Relaxed structures: P6/mmm YSi2(11-20) on Cmcm YGe3(001)

3 cells of YSi2(11-20) on 2 of YGe3(001), with [0001] along [100]; the film is strained by +0.6% and −0.4% in the plane and +0.2% along its normal. The learned potential PET-MAD placed the film on the substrate, for up to three pairs of terminations. DFT then relaxed up to 6 Å on each side of the interface, with the rest of the substrate held and the rest of the film rigid, and the same atoms of each slab alone.

The interface (36 Ge, 36 Si and 30 Y atoms), relaxed in r2SCAN+rVV10:
102
Lattice="3.9983 0 0 0 21.0452 0 0 0 35.84" pbc="T T F"
Ge 1.998 0.544 6.834
Ge 3.998 11.066 6.834
Y 2.003 8.862 7.011
Y 0.004 19.385 7.011
Ge 0.007 6.667 7.109
Ge 2.006 17.189 7.109
Ge 0.003 4.26 7.259
Ge 2.003 14.782 7.259
Y 3.997 1.758 8.843
Ge 2.009 6.469 8.839
Y 1.998 12.28 8.843
Ge 0.009 16.992 8.839
Ge 1.997 3.996 8.997
Ge 0.003 9.811 8.964
Ge 3.996 14.519 8.997
Ge 2.002 20.334 8.964
Ge 1.999 0.793 10.926
Y 2.002 8.763 10.912
Ge 0 11.316 10.926
Y 0.003 19.285 10.912
Ge 0.007 4.051 10.971
Ge 2.006 14.574 10.971
Ge 3.998 6.522 11.068
Ge 1.999 17.045 11.068
Y 0.001 1.784 12.797
Ge 2.001 4.022 12.848
Ge 2 6.483 12.846
Ge 0.002 16.986 12.834
Ge 2.001 20.187 12.845
Ge 0.002 9.713 12.912
Y 2 12.257 12.895
Ge 0.002 14.521 12.851
Ge 2 0.804 14.679
Ge 0.003 4.091 14.788
Ge 0.002 6.533 14.789
Ge 2.006 14.541 14.816
Y 0.001 19.306 14.848
Y 2.001 8.731 14.897
Ge 0.001 11.278 14.911
Ge 1.999 17.061 15.04
Y 0.002 1.771 16.499
Ge 2.001 3.927 16.608
Ge 0.005 14.458 16.561
Ge 3.998 16.968 16.8
Ge 2 20.497 16.844
Ge 1.999 6.383 16.879
Ge 0.002 9.636 16.89
Y 2.001 12.168 16.945
Si 0.001 20.513 18.506
Si 0.001 6.267 18.578
Si 0.002 3.845 18.8
Si 0 13.429 18.816
Y 2.001 8.649 18.918
Si 0.002 11.057 18.872
Si 0.003 18.144 18.881
Y 2.001 15.695 18.992
Y 2.001 1.666 19.184
Si 0.002 7.325 20.723
Si 0.002 0.374 20.826
Si 0.001 9.71 20.837
Si 0.001 16.852 20.837
Si 0.002 2.793 20.935
Y 2 12.16 20.905
Si 0.002 14.508 20.891
Y 2.001 19.165 20.939
Y 2.001 5.09 20.968
Si 0.002 10.98 22.833
Y 2.001 1.629 22.939
Si 0.002 4.022 22.899
Si 0.001 6.338 22.852
Y 2.001 8.626 22.858
Si 3.998 13.304 22.895
Y 2.001 15.666 22.898
Si 0.002 18.031 22.851
Si 0 20.357 22.889
Si 0.006 0.496 24.875
Si 0 2.815 24.878
Y 1.999 5.163 24.862
Si 0.006 7.511 24.875
Si 0 9.83 24.878
Y 1.999 12.178 24.862
Si 0.006 14.526 24.875
Si 0 16.845 24.878
Y 1.999 19.194 24.862
Y 1.998 1.658 26.927
Si 3.997 3.967 26.898
Si 3.996 6.364 26.894
Y 1.998 8.673 26.927
Si 3.997 10.982 26.898
Si 3.996 13.379 26.894
Y 1.998 15.688 26.927
Si 3.997 17.997 26.898
Si 3.996 20.394 26.894
Y 1.996 5.171 28.708
Y 1.996 12.186 28.708
Y 1.996 19.201 28.708
Si 3.996 0.439 28.98
Si 0.002 2.881 28.984
Si 3.996 7.454 28.98
Si 0.002 9.896 28.984
Si 3.996 14.469 28.98
Si 0.002 16.911 28.984

The strained slab of P6/mmm YSi2(11-20) alone (36 Si and 18 Y atoms), relaxed in r2SCAN+rVV10:
54
Lattice="3.9983 0 0 0 21.0452 0 0 0 24" pbc="T T F"
Si 0.003 3.954 6.899
Si 0.001 6.367 6.898
Si 0.002 10.969 6.899
Si 0.001 13.382 6.899
Si 0.002 17.984 6.898
Si 0.001 20.397 6.898
Y 2.001 1.651 7.159
Y 2.001 8.666 7.159
Y 2.001 15.681 7.159
Si 0.002 0.466 8.983
Si 0.002 2.835 8.981
Y 2.001 5.158 8.994
Si 0.002 7.481 8.983
Si 0.002 9.851 8.981
Y 2.001 12.173 8.994
Si 0.002 14.497 8.983
Si 0.002 16.866 8.981
Y 2.001 19.188 8.994
Y 2.002 1.646 11.022
Si 0.003 3.998 11.002
Si 0 6.307 10.998
Y 2.002 8.661 11.022
Si 0.003 11.014 11.002
Si 0 13.322 10.998
Y 2.002 15.676 11.022
Si 0.003 18.029 11.002
Si 0 20.337 10.998
Si 0.007 0.484 12.999
Si 0.002 2.803 13.002
Y 2.001 5.152 12.986
Si 0.007 7.499 12.999
Si 0.002 9.818 13.002
Y 2.001 12.167 12.986
Si 0.007 14.514 12.999
Si 0.002 16.834 13.002
Y 2.001 19.182 12.986
Si 0 3.955 15.022
Si 3.998 6.352 15.018
Si 0 10.97 15.022
Si 3.998 13.367 15.018
Si 0 17.985 15.022
Si 3.998 20.382 15.018
Y 1.999 1.646 15.051
Y 1.999 8.661 15.051
Y 1.999 15.676 15.051
Y 1.997 5.16 16.832
Y 1.997 12.175 16.832
Y 1.997 19.19 16.832
Si 3.998 0.427 17.104
Si 0.004 2.869 17.108
Si 3.998 7.442 17.104
Si 0.004 9.884 17.108
Si 3.998 14.458 17.104
Si 0.004 16.899 17.108
